Relaxed structures from a DFT study of NO adsorbed on fluorinated monoclinic ZrO2(-111), with 18.0 F per nm²

They can include metastable forms and reference structures, such as a clean host or a free molecule. Learned potentials proposed many of the starting structures, and made any amorphous part.

A slab (F48NO49Zr36, net moment 1 μB), relaxed in r2SCAN+rVV10 with the first 48 atoms held:
134
Lattice="11.9703 0 0 -4.9808 11.1149 0 0 0 28" pbc="T T F"
F 9.416 1.998 5.005
F 3.769 5.708 5.004
F -1.879 9.416 5
F 6.556 1.361 5.582
F 0.907 5.067 5.582
F 7.224 8.771 5.582
F 2.499 2.95 5.812
F 8.819 6.657 5.812
F 3.168 10.36 5.813
F -0.054 2.424 5.918
F 6.268 6.127 5.92
F 0.618 9.832 5.919
F 1.662 0.015 6.116
F 7.983 3.722 6.116
F 2.332 7.427 6.116
F 10.669 0.321 6.457
F 5.018 4.027 6.457
F -0.633 7.733 6.457
Zr 9.733 2.516 6.792
Zr 4.082 6.221 6.792
Zr -1.568 9.925 6.79
O 4.276 0.652 6.855
O -1.375 4.358 6.854
O 4.945 8.062 6.856
Zr 6.382 0.217 7.083
Zr 0.731 3.923 7.081
Zr 7.05 7.628 7.082
Zr 3.832 2.529 7.253
Zr -1.818 6.235 7.253
Zr 4.502 9.94 7.253
F 8.421 0.907 7.529
F 2.77 4.612 7.528
F -2.88 8.319 7.529
Zr 0.495 0.382 7.725
Zr 6.815 4.087 7.724
Zr 1.165 7.793 7.724
F 1.828 2.098 7.913
F 8.149 5.802 7.914
F 2.499 9.507 7.915
O 5.924 2.207 7.965
O 0.273 5.912 7.965
O 6.593 9.617 7.966
O -0.662 2.122 8.224
O 5.658 5.827 8.225
O 0.008 9.533 8.225
O 8.57 3.279 8.473
O 2.92 6.984 8.473
O -2.73 10.69 8.473
O 3.853 2.962 9.197
O -1.799 6.674 9.196
O 4.521 10.376 9.208
O 6.664 0.243 9.526
O 1.005 3.944 9.507
O 7.321 7.658 9.517
O 0.222 0.289 9.842
O 6.545 3.991 9.84
O 0.894 7.7 9.838
Zr 5.56 2.019 10.127
Zr -0.093 5.724 10.122
Zr 6.219 9.436 10.144
O 4.252 0.462 10.309
Zr -0.283 2.363 10.335
O -1.401 4.168 10.3
Zr 6.036 6.069 10.333
O 4.919 7.871 10.319
Zr 0.389 9.775 10.337
Zr 8.609 3.544 10.54
Zr 2.955 7.239 10.541
Zr -2.693 10.951 10.543
O 9.723 1.738 10.567
O 4.071 5.438 10.558
O -1.577 9.148 10.565
Zr 2.77 3.881 10.745
Zr -2.88 7.591 10.745
Zr 8.433 0.174 10.773
O 1.782 1.908 11.031
O 8.095 5.618 11.027
O 2.455 9.311 11.036
O 7.327 1.957 11.385
O 1.665 5.658 11.359
O -3.977 9.373 11.372
O 4.479 2.934 11.678
O -1.175 6.635 11.677
O 5.137 10.335 11.72
O -0.241 2.646 12.398
O 6.062 6.323 12.404
O 0.422 10.038 12.402
O 8.986 3.806 12.648
O 2.661 0.085 12.662
O 3.314 7.449 12.655
O 2.405 3.7 12.898
O -3.244 7.398 12.895
O 3.064 11.094 12.934
F 0.174 0.115 12.974
F 6.5 3.811 12.963
F 0.842 7.511 12.964
Zr 1.512 1.827 13.14
Zr 7.831 5.532 13.141
Zr 2.181 9.219 13.133
F 5.551 1.288 13.356
F -0.093 4.992 13.355
F 6.25 8.676 13.362
Zr 4.493 3.367 13.626
Zr -1.156 7.067 13.622
Zr 5.18 10.781 13.69
Zr 7.603 1.989 13.757
Zr 1.955 5.689 13.788
Zr -3.683 9.385 13.794
O 9.703 1.566 13.937
O 4.057 5.245 14.026
O -1.572 8.952 13.989
Zr -1.41 3.401 14.088
Zr 4.912 7.086 14.093
Zr -0.734 10.801 14.104
F 3.296 1.879 14.43
F -2.347 5.576 14.43
F 3.991 9.211 14.366
F 0.331 2.163 14.751
F 6.67 5.892 14.758
F 1.037 9.602 14.758
F 8.4 3.457 14.96
F 2.746 7.158 14.984
F -2.85 10.848 14.99
F 5.825 2.968 15.065
F 0.186 6.654 15.065
F 6.625 10.305 15.057
F 7.404 0.878 15.295
F 1.776 4.526 15.28
F 8.17 8.205 15.282
F 4.594 0.21 15.886
F -1.096 3.875 15.889
F 5.252 7.63 15.877
N 4.543 11.059 16.297
O 4.112 10.285 17.006

A slab (F48NO49Zr36, net moment 1 μB), relaxed in r2SCAN+rVV10 with the first 48 atoms held:
134
Lattice="11.9703 0 0 -4.9808 11.1149 0 0 0 28" pbc="T T F"
F 9.416 1.998 5.005
F 3.769 5.708 5.004
F -1.879 9.416 5
F 6.556 1.361 5.582
F 0.907 5.067 5.582
F 7.224 8.771 5.582
F 2.499 2.95 5.812
F 8.819 6.657 5.812
F 3.168 10.36 5.813
F -0.054 2.424 5.918
F 6.268 6.127 5.92
F 0.618 9.832 5.919
F 1.662 0.015 6.116
F 7.983 3.722 6.116
F 2.332 7.427 6.116
F 10.669 0.321 6.457
F 5.018 4.027 6.457
F -0.633 7.733 6.457
Zr 9.733 2.516 6.792
Zr 4.082 6.221 6.792
Zr -1.568 9.925 6.79
O 4.276 0.652 6.855
O -1.375 4.358 6.854
O 4.945 8.062 6.856
Zr 6.382 0.217 7.083
Zr 0.731 3.923 7.081
Zr 7.05 7.628 7.082
Zr 3.832 2.529 7.253
Zr -1.818 6.235 7.253
Zr 4.502 9.94 7.253
F 8.421 0.907 7.529
F 2.77 4.612 7.528
F -2.88 8.319 7.529
Zr 0.495 0.382 7.725
Zr 6.815 4.087 7.724
Zr 1.165 7.793 7.724
F 1.828 2.098 7.913
F 8.149 5.802 7.914
F 2.499 9.507 7.915
O 5.924 2.207 7.965
O 0.273 5.912 7.965
O 6.593 9.617 7.966
O -0.662 2.122 8.224
O 5.658 5.827 8.225
O 0.008 9.533 8.225
O 8.57 3.279 8.473
O 2.92 6.984 8.473
O -2.73 10.69 8.473
O 3.853 2.962 9.197
O -1.799 6.673 9.196
O 4.522 10.376 9.206
O 6.663 0.243 9.525
O 1.004 3.944 9.508
O 7.322 7.657 9.516
O 0.223 0.29 9.842
O 6.545 3.991 9.84
O 0.894 7.7 9.839
Zr 5.559 2.019 10.127
Zr -0.093 5.724 10.123
Zr 6.22 9.435 10.141
O 4.252 0.463 10.309
Zr -0.283 2.363 10.335
O -1.401 4.167 10.302
Zr 6.036 6.069 10.333
O 4.919 7.871 10.317
Zr 0.389 9.775 10.338
Zr 8.609 3.543 10.539
Zr 2.954 7.24 10.542
Zr -2.693 10.951 10.543
O 9.723 1.738 10.568
O 4.071 5.438 10.559
O -1.577 9.148 10.565
Zr 2.77 3.882 10.745
Zr -2.879 7.591 10.745
Zr 8.432 0.173 10.77
O 1.782 1.908 11.031
O 8.096 5.617 11.027
O 2.455 9.312 11.037
O 7.326 1.957 11.384
O 1.665 5.659 11.36
O -3.977 9.372 11.371
O 4.478 2.935 11.678
O -1.175 6.635 11.677
O 5.138 10.335 11.715
O -0.241 2.645 12.399
O 6.062 6.324 12.403
O 0.423 10.039 12.402
O 2.66 0.084 12.662
O 8.982 3.801 12.652
O 3.315 7.454 12.656
O 2.405 3.699 12.897
O -3.245 7.398 12.894
O 3.066 11.095 12.929
F 0.174 0.115 12.968
F 6.5 3.811 12.963
F 0.842 7.511 12.965
Zr 1.512 1.827 13.14
Zr 7.83 5.533 13.14
Zr 2.181 9.22 13.137
F 5.55 1.289 13.353
F -0.095 4.991 13.354
F 6.248 8.678 13.363
Zr 4.493 3.368 13.625
Zr -1.156 7.067 13.623
Zr 5.18 10.775 13.684
Zr 7.604 1.987 13.753
Zr 1.953 5.688 13.788
Zr -3.682 9.387 13.791
O 9.709 1.56 13.945
O 4.055 5.246 14.025
O -1.573 8.952 13.988
Zr -1.41 3.398 14.088
Zr 4.91 7.088 14.096
Zr -0.733 10.801 14.105
F 3.295 1.88 14.429
F -2.349 5.574 14.428
F 3.99 9.219 14.373
F 0.332 2.158 14.752
F 6.669 5.89 14.757
F 1.029 9.598 14.758
F 8.407 3.443 14.967
F 2.744 7.159 14.982
F -2.85 10.848 14.99
F 5.827 2.967 15.064
F 0.185 6.651 15.065
F 6.627 10.313 15.053
F 7.402 0.87 15.285
F 1.774 4.524 15.28
F 8.168 8.207 15.28
F 4.594 0.214 15.885
F -1.09 3.877 15.888
F 5.25 7.622 15.88
N 4.541 11.062 16.327
O 9.859 0.843 16.94

A slab (F48NO49Zr36, net moment 1 μB), relaxed in r2SCAN+rVV10 with the first 48 atoms held:
134
Lattice="11.9703 0 0 -4.9808 11.1149 0 0 0 28" pbc="T T F"
F 9.416 1.998 5.005
F 3.769 5.708 5.004
F -1.879 9.416 5
F 6.556 1.361 5.582
F 0.907 5.067 5.582
F 7.224 8.771 5.582
F 2.499 2.95 5.812
F 8.819 6.657 5.812
F 3.168 10.36 5.813
F -0.054 2.424 5.918
F 6.268 6.127 5.92
F 0.618 9.832 5.919
F 1.662 0.015 6.116
F 7.983 3.722 6.116
F 2.332 7.427 6.116
F 10.669 0.321 6.457
F 5.018 4.027 6.457
F -0.633 7.733 6.457
Zr 9.733 2.516 6.792
Zr 4.082 6.221 6.792
Zr -1.568 9.925 6.79
O 4.276 0.652 6.855
O -1.375 4.358 6.854
O 4.945 8.062 6.856
Zr 6.382 0.217 7.083
Zr 0.731 3.923 7.081
Zr 7.05 7.628 7.082
Zr 3.832 2.529 7.253
Zr -1.818 6.235 7.253
Zr 4.502 9.94 7.253
F 8.421 0.907 7.529
F 2.77 4.612 7.528
F -2.88 8.319 7.529
Zr 0.495 0.382 7.725
Zr 6.815 4.087 7.724
Zr 1.165 7.793 7.724
F 1.828 2.098 7.913
F 8.149 5.802 7.914
F 2.499 9.507 7.915
O 5.924 2.207 7.965
O 0.273 5.912 7.965
O 6.593 9.617 7.966
O -0.662 2.122 8.224
O 5.658 5.827 8.225
O 0.008 9.533 8.225
O 8.57 3.279 8.473
O 2.92 6.984 8.473
O -2.73 10.69 8.473
O 3.852 2.963 9.197
O -1.799 6.672 9.197
O 4.522 10.375 9.205
O 6.66 0.242 9.521
O 1.004 3.945 9.509
O 7.323 7.654 9.516
O 0.223 0.289 9.841
O 6.545 3.992 9.84
O 0.894 7.7 9.839
Zr 5.557 2.02 10.127
Zr -0.093 5.724 10.123
Zr 6.223 9.432 10.136
O 4.252 0.462 10.309
Zr -0.284 2.363 10.336
O -1.4 4.167 10.304
Zr 6.036 6.067 10.335
O 4.921 7.872 10.318
Zr 0.388 9.774 10.338
Zr 8.608 3.542 10.541
Zr 2.955 7.242 10.542
Zr -2.693 10.951 10.544
O 9.722 1.736 10.566
O 4.07 5.44 10.559
O -1.577 9.147 10.566
Zr 2.769 3.883 10.746
Zr -2.88 7.588 10.748
Zr 8.426 0.175 10.764
O 1.779 1.909 11.032
O 8.097 5.613 11.032
O 2.454 9.315 11.036
O 7.323 1.957 11.378
O 1.666 5.661 11.362
O -3.977 9.37 11.37
O 4.476 2.938 11.677
O -1.173 6.635 11.679
O 5.143 10.342 11.707
O -0.251 2.632 12.403
O 6.062 6.316 12.405
O 0.423 10.038 12.403
O 2.665 0.087 12.659
O 8.987 3.792 12.652
O 3.324 7.468 12.656
O 2.401 3.699 12.9
O -3.247 7.393 12.897
O 3.07 11.1 12.922
F 0.179 0.113 12.959
F 6.499 3.805 12.965
F 0.845 7.511 12.966
Zr 1.512 1.824 13.141
Zr 7.831 5.524 13.146
Zr 2.182 9.223 13.139
F 6.241 8.673 13.349
F 5.544 1.29 13.35
F -0.095 4.986 13.357
Zr 4.489 3.368 13.625
Zr -1.156 7.066 13.624
Zr 5.181 10.776 13.662
Zr 7.596 1.982 13.77
Zr 1.95 5.686 13.796
Zr -3.689 9.382 13.793
O 9.7 1.546 13.998
O 4.052 5.247 14.024
O -1.578 8.951 13.991
Zr -1.413 3.389 14.095
Zr 4.91 7.088 14.094
Zr -0.737 10.799 14.104
F 3.294 1.88 14.431
F -2.348 5.574 14.429
F 3.988 9.242 14.386
F 0.338 2.167 14.755
F 6.666 5.89 14.759
F 1.027 9.595 14.758
F 8.388 3.461 14.961
F 2.747 7.166 14.979
F 6.612 10.309 15.036
F -2.861 10.851 14.982
F 5.817 2.967 15.067
F 0.188 6.648 15.064
F 7.366 0.86 15.282
F 1.776 4.526 15.288
F 8.155 8.205 15.282
F 4.582 0.204 15.888
F -1.095 3.883 15.889
F 5.251 7.636 15.876
O 4.554 10.977 16.457
N 3.949 10.251 17.103

A slab (F48NO49Zr36, net moment 1 μB), relaxed in r2SCAN+rVV10 with the first 48 atoms held:
134
Lattice="11.9703 0 0 -4.9808 11.1149 0 0 0 28" pbc="T T F"
F 9.416 1.998 5.005
F 3.769 5.708 5.004
F -1.879 9.416 5
F 6.556 1.361 5.582
F 0.907 5.067 5.582
F 7.224 8.771 5.582
F 2.499 2.95 5.812
F 8.819 6.657 5.812
F 3.168 10.36 5.813
F -0.054 2.424 5.918
F 6.268 6.127 5.92
F 0.618 9.832 5.919
F 1.662 0.015 6.116
F 7.983 3.722 6.116
F 2.332 7.427 6.116
F 10.669 0.321 6.457
F 5.018 4.027 6.457
F -0.633 7.733 6.457
Zr 9.733 2.516 6.792
Zr 4.082 6.221 6.792
Zr -1.568 9.925 6.79
O 4.276 0.652 6.855
O -1.375 4.358 6.854
O 4.945 8.062 6.856
Zr 6.382 0.217 7.083
Zr 0.731 3.923 7.081
Zr 7.05 7.628 7.082
Zr 3.832 2.529 7.253
Zr -1.818 6.235 7.253
Zr 4.502 9.94 7.253
F 8.421 0.907 7.529
F 2.77 4.612 7.528
F -2.88 8.319 7.529
Zr 0.495 0.382 7.725
Zr 6.815 4.087 7.724
Zr 1.165 7.793 7.724
F 1.828 2.098 7.913
F 8.149 5.802 7.914
F 2.499 9.507 7.915
O 5.924 2.207 7.965
O 0.273 5.912 7.965
O 6.593 9.617 7.966
O -0.662 2.122 8.224
O 5.658 5.827 8.225
O 0.008 9.533 8.225
O 8.57 3.279 8.473
O 2.92 6.984 8.473
O -2.73 10.69 8.473
O 3.851 2.968 9.196
O -1.798 6.672 9.207
O 4.523 10.372 9.198
O 6.656 0.239 9.507
O 1.001 3.953 9.516
O 7.333 7.653 9.526
O 0.225 0.286 9.84
O 6.544 3.995 9.839
O 0.892 7.699 9.842
Zr 5.557 2.019 10.123
Zr -0.101 5.731 10.143
Zr 6.229 9.428 10.128
O 4.25 0.463 10.3
Zr -0.284 2.365 10.333
O -1.401 4.166 10.318
Zr 6.039 6.07 10.337
O 4.922 7.872 10.309
Zr 0.387 9.773 10.335
Zr 8.605 3.534 10.541
Zr 2.957 7.246 10.544
Zr -2.691 10.954 10.539
O 9.722 1.733 10.558
O 4.074 5.443 10.565
O -1.577 9.148 10.568
Zr 8.421 0.176 10.745
Zr 2.771 3.886 10.745
Zr -2.867 7.583 10.773
O 1.776 1.913 11.027
O 8.106 5.606 11.036
O 2.452 9.317 11.032
O 7.315 1.953 11.36
O 1.674 5.668 11.371
O -3.973 9.367 11.385
O 4.476 2.93 11.677
O -1.183 6.63 11.719
O 5.148 10.344 11.679
O -0.258 2.618 12.403
O 6.072 6.333 12.401
O 0.43 10.057 12.398
O 2.665 0.101 12.648
O 8.964 3.743 12.655
O 3.33 7.495 12.663
O 2.406 3.693 12.895
O -3.256 7.389 12.933
O 3.075 11.11 12.898
F 0.18 0.106 12.964
F 6.492 3.806 12.964
F 0.844 7.526 12.972
Zr 1.512 1.827 13.141
Zr 7.831 5.514 13.133
Zr 2.182 9.238 13.14
F 5.557 1.288 13.356
F -0.068 4.971 13.362
F 6.221 8.699 13.356
Zr 4.495 3.363 13.623
Zr 5.163 10.778 13.626
Zr -1.139 7.077 13.689
Zr 7.606 1.984 13.787
Zr 1.968 5.681 13.793
Zr -3.696 9.399 13.755
O -1.597 8.976 13.934
O 9.707 1.541 14.026
O 4.079 5.248 13.989
Zr -1.408 3.382 14.092
Zr 4.918 7.097 14.105
Zr -0.74 10.811 14.088
F 3.303 1.871 14.43
F -2.328 5.505 14.363
F 3.965 9.29 14.43
F 0.35 2.188 14.757
F 6.688 5.898 14.758
F 1.001 9.572 14.751
F 8.396 3.454 14.984
F 2.801 7.143 14.99
F -2.899 10.865 14.959
F 5.835 2.949 15.065
F 0.306 6.602 15.056
F 6.494 10.38 15.066
F 7.425 0.822 15.28
F 1.852 4.501 15.282
F 8.073 8.29 15.293
F 4.555 0.17 15.889
F -1.068 3.925 15.877
F 5.263 7.621 15.886
N -1.782 7.356 16.296
O -2.221 6.585 17.002
